Relaxed crystal structures

CoNiSi (Pnma), no spin, relaxed in r2SCAN:
{"group": "Pnma", "cell": {"a": 4.863, "b": 3.683, "c": 6.992}, "sites": [["Ni", "4c", 0.0402, 0.25, 0.2124], ["Co", "4c", 0.173, 0.25, 0.5646], ["Si", "4c", 0.2102, 0.25, 0.8916]]}
